Relaxed structures from a DFT study of Sn substituting for Cu at the (101)[010] symmetric tilt grain boundary in θ-CuAl2

They can include metastable forms and reference structures, such as a clean host or a free molecule. Learned potentials proposed many of the starting structures, and made any amorphous part.

A bicrystal and its third vector (Al112Cu55Sn), relaxed in r2SCAN:
168
Lattice="9.0021 -3.8423 0.0064 6.0014 7.6847 0.0096 0.0248 0.0137 26.6944" pbc="T T T"
Al 6.992 0.97 0.008
Cu 9.036 2.344 0.008
Al 8.059 -1.399 1.577
Al 5.056 2.441 1.564
Al 11.061 2.441 1.569
Al 8.054 6.283 1.564
Cu 8.962 -3.793 1.963
Cu 5.963 0.046 1.955
Cu 11.962 0.047 1.962
Cu 8.963 3.887 1.952
Al 2.087 1.582 2.357
Al 8.092 1.58 2.371
Al 5.089 5.424 2.365
Al 11.091 5.424 2.37
Al 3.962 0.074 3.484
Al 9.966 0.077 3.509
Al 6.96 3.921 3.495
Al 12.964 3.921 3.503
Cu 8.994 -2.258 3.824
Cu 5.996 1.586 3.804
Cu 11.997 1.584 3.817
Cu 8.994 5.424 3.802
Al 6.955 -0.761 4.176
Al 3.957 3.078 4.167
Al 9.954 3.076 4.17
Al 6.953 6.916 4.168
Al 2.037 1.583 5.344
Al 8.035 1.593 5.375
Al 5.032 5.426 5.368
Al 11.033 5.43 5.367
Cu 2.994 -0.766 5.678
Cu 9 -0.75 5.705
Cu 6 3.083 5.693
Cu 11.997 3.085 5.696
Al 8.044 -3.099 6.034
Al 5.037 0.742 6.01
Al 8.035 4.588 6.032
Al 11.042 0.752 6.05
Al 6.964 -0.739 7.228
Al 3.97 3.099 7.213
Al 9.951 3.095 7.227
Al 6.963 6.929 7.235
Cu 3.003 0.748 7.543
Cu 9.007 0.769 7.588
Cu 6.006 4.597 7.574
Cu 12.004 4.597 7.565
Al 3.947 -1.6 7.89
Al 9.988 -1.575 7.878
Al 6.978 2.263 7.91
Al 12.975 2.261 7.906
Al 5.071 0.747 9.037
Al 8.056 -3.052 9.055
Al 11.044 0.785 9.115
Al 8.043 4.595 9.114
Cu 5.99 -1.56 9.423
Cu 3.047 2.276 9.402
Cu 9.004 2.266 9.501
Cu 5.996 6.099 9.474
Al 2.039 -0.059 9.749
Al 10.987 3.77 9.726
Al 8.021 -0.061 9.785
Al 5.064 3.76 9.771
Al 9.997 -1.526 10.753
Al 3.945 -1.521 10.942
Al 12.883 2.261 10.938
Al 6.95 2.249 10.956
Cu 3.008 3.816 11.313
Cu 14.929 3.852 11.308
Cu 6.06 -0.072 11.375
Cu 9.055 3.815 11.385
Al 6.645 -2.675 11.533
Al 4.163 1.558 11.532
Al 7.255 5.568 11.639
Al 9.941 1.406 11.787
Sn 8.909 -2.199 13.31
Cu 12.035 1.438 13.341
Cu 5.888 1.547 13.348
Al 5.247 6.435 13.324
Al 5.231 -1.143 13.356
Al 2.476 2.634 13.356
Al 7.884 3.098 13.351
Al 10.92 3.671 13.391
Cu 9.052 5.378 13.374
Al 7.901 0.286 13.45
Al 5.052 3.777 13.83
Al 2.209 -0.108 13.93
Al 9.976 1.415 14.953
Al 7.045 5.277 15.08
Al 6.728 -2.642 15.152
Al 4.095 1.445 15.165
Cu 6.095 -0.06 15.34
Cu 9.089 3.803 15.344
Cu 6.022 7.679 15.348
Cu 3.034 3.825 15.383
Al 12.948 2.284 15.744
Al 3.972 -1.558 15.763
Al 6.984 2.252 15.754
Al 10.054 -1.524 15.921
Al 2.081 -0.052 16.921
Al 8.084 -0.058 16.912
Al 5.105 3.788 16.914
Al 11.053 3.768 16.973
Cu 9.051 2.282 17.23
Cu 6.043 6.133 17.245
Cu 6.042 -1.548 17.269
Cu 3.094 2.303 17.298
Al 8.113 -3.037 17.613
Al 5.126 0.776 17.637
Al 11.096 0.805 17.607
Al 8.101 4.626 17.599
Al 4.009 -1.577 18.792
Al 10.03 -1.565 18.826
Al 7.029 2.283 18.792
Al 13.025 2.283 18.804
Cu 3.057 0.769 19.135
Cu 9.056 0.78 19.123
Cu 6.056 4.618 19.124
Cu 12.059 4.616 19.144
Al 7.016 -0.723 19.482
Al 4.018 3.125 19.492
Al 10.005 3.114 19.485
Al 7.011 6.956 19.469
Al 8.095 -3.076 20.662
Al 5.095 0.762 20.665
Al 11.088 0.776 20.67
Al 8.09 4.609 20.663
Cu 3.047 -0.742 20.997
Cu 9.051 -0.731 21.006
Cu 6.05 3.106 21.001
Cu 12.049 3.108 21.014
Al 2.086 1.604 21.335
Al 8.087 1.612 21.338
Al 5.084 5.451 21.332
Al 11.087 5.451 21.345
Al 7.006 -0.738 22.536
Al 4.006 3.103 22.53
Al 10.004 3.099 22.539
Al 7.003 6.942 22.532
Cu 9.046 -2.234 22.89
Cu 6.047 1.611 22.89
Cu 12.048 1.61 22.896
Cu 9.045 5.449 22.891
Al 4.012 0.1 23.193
Al 10.013 0.102 23.206
Al 7.01 3.946 23.2
Al 13.014 3.946 23.208
Al 2.136 1.607 24.325
Al 8.141 1.607 24.339
Al 11.14 5.45 24.34
Al 5.139 5.45 24.334
Cu 6.011 0.074 24.743
Cu 12.015 0.073 24.749
Cu 9.011 3.915 24.744
Cu 9.012 -3.767 24.751
Al 8.11 -1.37 25.135
Al 5.11 2.471 25.134
Al 11.112 2.47 25.141
Al 8.108 6.312 25.133
Cu 6.062 -1.484 26.693
Al 4.1 0.104 26.683
Al 10.099 0.104 26.699
Al 1.005 0.994 26.688
Cu 3.059 2.356 26.687
Al 7.097 3.946 26.694
Al 13.1 3.947 26.704
Al 4.019 4.821 26.697
Al 10.015 4.832 26.702
Cu 6.06 6.201 26.697
